Relaxed crystal structures

Ni2BeGa (Fm-3m), relaxed in r2SCAN:
{"group": "Fm-3m", "cell": {"a": 5.511}, "sites": [["Ni", "8c", 0.25, 0.25, 0.25], ["Be", "4a", 0, 0, 0], ["Ga", "4b", 0.5, 0.5, 0.5]]}

NiCuGaAl (F-43m), relaxed in r2SCAN:
{"group": "F-43m", "cell": {"a": 5.82}, "sites": [["Ni", "4c", 0.25, 0.25, 0.25], ["Cu", "4d", 0.75, 0.75, 0.75], ["Al", "4a", 0, 0, 0], ["Ga", "4b", 0.5, 0.5, 0.5]]}

Co4GaAl3 (Im-3m), relaxed in r2SCAN:
{"group": "Im-3m", "cell": {"a": 5.68}, "sites": [["Co", "8c", 0.25, 0.25, 0.25], ["Ga", "2a", 0, 0, 0], ["Al", "6b", 0, 0.5, 0.5]]}

Ti2GaB2 (P-6m2), relaxed in PBEsol:
{"group": "P-6m2", "cell": {"a": 3.004, "c": 7.455}, "sites": [["Ti", "2g", 0, 0, 0.2929], ["Ga", "1c", "1/3", "2/3", 0], ["B", "1d", "1/3", "2/3", 0.5], ["B", "1f", "2/3", "1/3", 0.5]]}

Ni4Be3Ga (Im-3m), relaxed in PBEsol:
{"group": "Im-3m", "cell": {"a": 5.359}, "sites": [["Ni", "8c", 0.25, 0.25, 0.25], ["Ga", "2a", 0, 0, 0], ["Be", "6b", 0, 0.5, 0.5]]}

ScMgGaAl5 (P4/mmm), relaxed in PBEsol:
{"group": "P4/mmm", "cell": {"a": 4.064, "c": 8.249}, "sites": [["Sc", "1a", 0, 0, 0], ["Mg", "1b", 0, 0, 0.5], ["Ga", "1c", 0.5, 0.5, 0], ["Al", "1d", 0.5, 0.5, 0.5], ["Al", "4i", 0, 0.5, 0.2513]]}

ScTiGaAl5 (P4/mmm), relaxed in r2SCAN:
{"group": "P4/mmm", "cell": {"a": 4.013, "c": 8.035}, "sites": [["Sc", "1a", 0, 0, 0], ["Ti", "1b", 0, 0, 0.5], ["Ga", "1c", 0.5, 0.5, 0], ["Al", "1d", 0.5, 0.5, 0.5], ["Al", "4i", 0, 0.5, 0.2582]]}

Y2GaAl5 (P4/mmm), relaxed in PBEsol:
{"group": "P4/mmm", "cell": {"a": 4.207, "c": 8.452}, "sites": [["Y", "1a", 0, 0, 0], ["Y", "1b", 0, 0, 0.5], ["Ga", "1c", 0.5, 0.5, 0], ["Al", "1d", 0.5, 0.5, 0.5], ["Al", "4i", 0, 0.5, 0.2513]]}

Sc2GaAl5 (I4/mmm), relaxed in r2SCAN:
{"group": "I4/mmm", "cell": {"a": 5.764, "c": 8.16}, "sites": [["Sc", "4c", 0, 0.5, 0], ["Ga", "2a", 0, 0, 0], ["Al", "2b", 0, 0, 0.5], ["Al", "8f", 0.25, 0.25, 0.25]]}

V2GaAl5 (P4/mmm), relaxed in r2SCAN:
{"group": "P4/mmm", "cell": {"a": 3.736, "c": 8.269}, "sites": [["V", "1a", 0, 0, 0], ["V", "1d", 0.5, 0.5, 0.5], ["Ga", "1c", 0.5, 0.5, 0], ["Al", "1b", 0, 0, 0.5], ["Al", "4i", 0, 0.5, 0.2512]]}

Sc5Ga2Al13 (P4/m), relaxed in r2SCAN:
{"group": "P4/m", "cell": {"a": 9.126, "c": 4.075}, "sites": [["Sc", "1a", 0, 0, 0], ["Sc", "4j", 0.4018, 0.8022, 0], ["Ga", "2f", 0, 0.5, 0.5], ["Al", "1c", 0.5, 0.5, 0], ["Al", "4j", 0.2978, 0.1017, 0], ["Al", "4k", 0.0999, 0.1995, 0.5], ["Al", "4k", 0.3988, 0.302, 0.5]]}

Sc2GaAl5 (Pmmm), relaxed in r2SCAN:
{"group": "Pmmm", "cell": {"a": 4.075, "b": 4.081, "c": 8.154}, "sites": [["Sc", "2q", 0, 0, 0.2477], ["Ga", "1b", 0.5, 0, 0], ["Al", "1e", 0, 0.5, 0], ["Al", "1d", 0.5, 0, 0.5], ["Al", "1g", 0, 0.5, 0.5], ["Al", "2t", 0.5, 0.5, 0.2523]]}

Sc2GaAl5 (I4mm), relaxed in r2SCAN:
{"group": "I4mm", "cell": {"a": 4.003, "c": 17.3}, "sites": [["Sc", "2a", 0, 0, 0.12], ["Sc", "2a", 0, 0, 0.8814], ["Ga", "2a", 0, 0, 0.3785], ["Al", "2a", 0, 0, 0.6265], ["Al", "4b", 0, 0.5, 0.0021], ["Al", "4b", 0, 0.5, 0.2496]]}
